Relaxed surfaces of AlPdPt8Co4Fe2 (P4/mmm)

Miller indices refer to the conventional cell with roughly a = 3.9 Å, c = 14.6 Å. A slab's termination, or an adsorbate's site, needn't be the most stable one. Unless it was free, the lattice is the bulk crystal's, which may come from another functional.

A (114) slab (5 Al, 20 Co, 10 Fe, 5 Pd and 40 Pt atoms, net moment 86.9 μB), relaxed in r2SCAN:
80
Lattice="5.4455 0 0 0 18.4853 0 0 0 23.2106" pbc="T T F"
Pd 2.723 12.046 7.096
Pt 1.361 0.508 7.202
Pt 4.084 0.508 7.202
Co 0 7.368 7.245
Co 2.723 7.382 7.235
Pt 1.375 9.659 7.161
Pt 4.07 9.659 7.161
Pt 1.356 14.478 7.239
Pt 4.09 14.478 7.239
Fe 0 2.778 7.302
Fe 2.723 2.775 7.31
Pt 1.362 5.146 7.286
Pt 4.084 5.146 7.286
Al 0 12.023 7.293
Co 0 16.69 7.329
Co 2.723 16.661 7.297
Fe 0 1.21 9.341
Fe 2.723 1.211 9.335
Al 2.723 10.437 9.291
Co 0 5.756 9.436
Co 2.723 5.766 9.41
Pt 1.365 8.018 9.364
Pt 4.081 8.018 9.364
Pd 0 10.404 9.427
Pt 1.37 12.808 9.43
Pt 4.075 12.808 9.43
Co 0 15.065 9.408
Co 2.723 15.071 9.408
Pt 1.366 17.383 9.435
Pt 4.08 17.383 9.435
Pt 1.36 3.499 9.455
Pt 4.085 3.499 9.455
Pt 1.36 1.916 11.606
Pt 4.086 1.916 11.606
Co 0 4.208 11.642
Co 2.723 4.209 11.625
Pt 1.367 6.457 11.57
Pt 4.078 6.457 11.57
Al 0 8.861 11.605
Pd 2.723 8.861 11.605
Pt 1.367 11.264 11.641
Pt 4.078 11.264 11.641
Co 0 13.513 11.569
Co 2.723 13.512 11.586
Pt 1.36 15.805 11.605
Pt 4.086 15.805 11.605
Fe 0 18.103 11.605
Fe 2.723 18.103 11.605
Pt 1.366 0.338 13.776
Pt 4.08 0.338 13.776
Co 0 2.656 13.802
Co 2.723 2.65 13.802
Pt 1.37 4.913 13.781
Pt 4.075 4.913 13.781
Pd 0 7.317 13.784
Pt 1.365 9.703 13.847
Pt 4.081 9.703 13.847
Co 0 11.965 13.775
Co 2.723 11.955 13.8
Pt 1.36 14.222 13.756
Pt 4.085 14.222 13.756
Al 2.723 7.284 13.92
Fe 0 16.511 13.87
Fe 2.723 16.51 13.876
Co 0 1.031 15.882
Co 2.723 1.06 15.913
Al 0 5.698 15.918
Pt 1.362 12.575 15.925
Pt 4.084 12.575 15.925
Fe 0 14.943 15.909
Fe 2.723 14.946 15.901
Pt 1.356 3.243 15.972
Pt 4.09 3.243 15.972
Pt 1.375 8.062 16.05
Pt 4.07 8.062 16.05
Co 2.723 10.339 15.976
Co 0 10.353 15.965
Pt 1.361 17.213 16.008
Pt 4.084 17.213 16.008
Pd 2.723 5.675 16.115

A (001) slab (1 Al, 4 Co, 2 Fe, 1 Pd and 8 Pt atoms, net moment 17.6 μB), relaxed in r2SCAN with the first 8 atoms held:
16
Lattice="3.8505 0 0 0 3.8505 0 0 0 27.2385" pbc="T T F"
Pt 1.925 0 10.758
Pt 0 1.925 10.758
Fe 0 0 12.63
Fe 1.925 1.925 12.63
Pt 1.925 0 14.502
Pt 0 1.925 14.502
Co 0 0 16.336
Co 1.925 1.925 16.332
Pt 1.925 0 7.152
Pt 0 1.925 7.152
Co 0 0 8.874
Co 1.925 1.925 8.874
Pt 1.925 0 18.14
Pt 0 1.925 18.14
Al 0 0 19.891
Pd 1.925 1.925 20.193

A (113) slab (5 Al, 20 Co, 10 Fe, 5 Pd and 40 Pt atoms, net moment 87.2 μB), relaxed in r2SCAN with the first 30 atoms held:
80
Lattice="5.4455 0 0 2.7227 17.0239 0 0 0 25.8879" pbc="T T F"
Fe 2.723 5.246 10.969
Fe 5.445 5.246 10.969
Pt 1.361 2.95 11.265
Pt 4.084 2.95 11.265
Co 2.723 0.692 11.581
Co 5.445 0.688 11.579
Pt 4.084 15.493 11.918
Pt 6.807 15.493 11.918
Pd 2.723 13.105 12.163
Al 5.445 13.105 12.163
Pt 4.084 10.716 12.409
Pt 6.807 10.716 12.409
Co 2.723 8.497 12.747
Co 5.445 8.494 12.745
Pt 1.361 6.235 13.061
Pt 4.084 6.235 13.061
Fe 2.723 3.94 13.358
Fe 5.445 3.94 13.358
Pt 1.361 1.644 13.654
Pt 4.084 1.644 13.654
Co 2.723 16.409 13.97
Co 5.445 16.406 13.968
Pt 4.084 14.187 14.307
Pt 6.807 14.187 14.307
Al 2.723 11.798 14.552
Pd 5.445 11.798 14.552
Pt 4.084 9.41 14.797
Pt 6.807 9.41 14.797
Co 2.723 7.188 15.134
Co 5.445 7.191 15.136
Pt 1.383 0.966 7.225
Pt 4.064 0.964 7.221
Pd 2.727 15.642 7.314
Al 5.448 15.686 7.512
Pt 4.07 13.32 7.658
Pt 6.82 13.322 7.659
Co 2.721 11.078 8.003
Co 5.445 11.068 8.02
Pt 4.081 8.866 8.33
Pt 6.806 8.866 8.328
Fe 2.717 6.547 8.665
Fe 5.439 6.538 8.663
Pt 1.354 4.312 8.891
Pt 4.072 4.313 8.89
Co 2.726 2.007 9.212
Co 5.448 2.004 9.22
Pt 6.819 16.75 9.559
Pt 4.082 16.753 9.559
Al 2.723 14.378 9.689
Pd 5.444 14.356 9.824
Pt 4.08 11.98 10.037
Pt 6.81 11.982 10.037
Co 5.447 9.748 10.375
Co 2.72 9.76 10.356
Pt 1.361 7.517 10.7
Pt 4.083 7.517 10.7
Pt 1.37 4.921 15.412
Pt 4.093 4.92 15.409
Fe 2.721 2.637 15.798
Fe 5.443 2.631 15.805
Pt 1.352 0.347 16.005
Pt 4.081 0.348 16.004
Co 2.738 15.069 16.364
Co 5.438 15.067 16.365
Pt 4.086 12.753 16.771
Pt 6.79 12.754 16.777
Al 5.446 10.414 16.851
Pd 2.725 10.435 17.025
Pt 1.354 8.04 17.201
Pt 4.089 8.036 17.199
Co 2.71 5.877 17.422
Co 5.44 5.859 17.444
Pt 1.34 3.607 17.836
Pt 4.064 3.615 17.834
Fe 2.711 1.386 18.024
Fe 5.43 1.386 18.056
Pt 4.084 16.124 18.385
Pt 6.813 16.107 18.377
Co 5.435 13.973 18.535
Co 2.718 13.954 18.558

A (112) slab (5 Al, 20 Co, 10 Fe, 5 Pd and 40 Pt atoms, net moment 87.2 μB), relaxed in r2SCAN:
80
Lattice="5.4455 0 0 0 15.8981 0 0 0 27.0923" pbc="T T F"
Co 0 10.288 7.413
Co 2.723 10.314 7.387
Pt 1.364 8.202 7.847
Pt 4.081 8.202 7.847
Pt 1.34 0.447 7.939
Pt 4.105 0.447 7.939
Pd 2.723 14.035 8.324
Fe 0 6.009 8.542
Fe 2.723 5.998 8.547
Al 0 14.101 8.531
Pt 1.352 11.791 8.94
Pt 4.094 11.791 8.94
Pt 1.359 3.828 9.047
Pt 4.087 3.828 9.047
Co 0 9.541 9.68
Co 2.723 9.546 9.686
Co 0 1.644 9.8
Co 2.723 1.661 9.799
Pt 1.361 7.365 10.406
Pt 4.084 7.365 10.406
Pt 1.373 15.378 10.425
Pt 4.072 15.378 10.425
Fe 0 5.115 10.912
Fe 2.723 5.108 10.913
Al 2.723 13.059 10.94
Pd 0 13.053 10.997
Pt 1.362 2.917 11.648
Pt 4.084 2.917 11.648
Pt 1.36 10.746 11.577
Pt 4.086 10.746 11.577
Co 0 0.726 12.296
Co 2.723 0.73 12.341
Co 0 8.613 12.307
Co 2.723 8.61 12.298
Pt 1.36 6.399 12.897
Pt 4.085 6.399 12.897
Pt 1.363 14.466 12.937
Pt 4.082 14.466 12.937
Fe 0 4.219 13.546
Fe 2.723 4.219 13.546
Al 0 12.168 13.546
Pd 2.723 12.168 13.546
Pt 1.36 2.039 14.195
Pt 4.085 2.039 14.195
Pt 1.363 9.869 14.155
Pt 4.082 9.869 14.155
Co 0 7.712 14.796
Co 2.723 7.707 14.752
Co 0 15.722 14.785
Co 2.723 15.726 14.795
Pt 1.362 5.52 15.444
Pt 4.084 5.52 15.444
Pt 1.36 13.589 15.515
Pt 4.086 13.589 15.515
Pd 0 11.283 16.095
Fe 0 3.322 16.18
Fe 2.723 3.329 16.179
Al 2.723 11.276 16.153
Pt 1.361 1.073 16.687
Pt 4.084 1.073 16.687
Pt 1.373 8.958 16.667
Pt 4.072 8.958 16.667
Co 0 6.793 17.292
Co 2.723 6.776 17.293
Co 0 14.794 17.412
Co 2.723 14.789 17.406
Pt 1.359 4.61 18.045
Pt 4.087 4.61 18.045
Pt 1.352 12.544 18.153
Pt 4.094 12.544 18.153
Fe 2.723 2.439 18.545
Fe 0 2.428 18.55
Al 0 10.234 18.561
Pd 2.723 10.301 18.769
Pt 1.364 0.236 19.245
Pt 4.081 0.236 19.245
Pt 1.34 7.99 19.154
Pt 4.105 7.99 19.154
Co 0 14.047 19.679
Co 2.723 14.021 19.705

A (001) slab (4 Al, 16 Co, 8 Fe, 4 Pd and 32 Pt atoms, net moment 69.9 μB), relaxed in r2SCAN:
64
Lattice="5.4455 0 0 0 10.8909 0 0 0 29.2164" pbc="T T F"
Pd 2.723 0.263 7.233
Pd 0 2.46 7.233
Al 0 0.067 7.588
Al 2.723 2.655 7.588
Pt 1.346 4.169 9.028
Pt 4.1 4.169 9.028
Pt 1.377 9.445 9.028
Pt 4.069 9.445 9.028
Pt 1.361 6.807 9.124
Pt 4.084 6.807 9.124
Pt 1.361 1.361 9.423
Pt 4.084 1.361 9.423
Co 0 2.979 10.93
Co 2.723 2.999 10.918
Co 0 5.494 10.91
Co 2.723 5.499 10.883
Co 0 8.115 10.883
Co 2.723 8.12 10.91
Co 0 10.614 10.918
Co 2.723 10.635 10.93
Pt 1.361 1.361 12.54
Pt 4.084 1.361 12.54
Pt 1.363 4.126 12.81
Pt 4.083 4.126 12.81
Pt 1.361 6.807 12.785
Pt 4.084 6.807 12.785
Pt 1.36 9.487 12.81
Pt 4.085 9.487 12.81
Fe 0 0.067 14.526
Fe 2.723 0.057 14.53
Fe 0 2.665 14.53
Fe 2.723 2.656 14.526
Fe 0 5.512 14.691
Fe 2.723 5.503 14.687
Fe 0 8.111 14.687
Fe 2.723 8.102 14.691
Pt 1.361 1.361 16.431
Pt 4.084 1.361 16.431
Pt 1.36 4.042 16.406
Pt 4.085 4.042 16.406
Pt 1.363 9.572 16.406
Pt 4.083 9.572 16.406
Pt 1.361 6.807 16.677
Pt 4.084 6.807 16.677
Co 0 0.048 18.306
Co 2.723 0.054 18.333
Co 0 2.669 18.333
Co 2.723 2.674 18.306
Co 0 5.169 18.298
Co 2.723 5.189 18.286
Co 0 8.424 18.286
Co 2.723 8.445 18.298
Pt 1.361 6.807 19.793
Pt 4.084 6.807 19.793
Pt 1.361 1.361 20.093
Pt 4.084 1.361 20.093
Pt 1.377 3.999 20.189
Pt 4.069 3.999 20.189
Pt 1.346 9.615 20.189
Pt 4.1 9.615 20.189
Al 0 5.513 21.629
Al 2.723 8.101 21.629
Pd 2.723 5.708 21.984
Pd 0 7.905 21.984
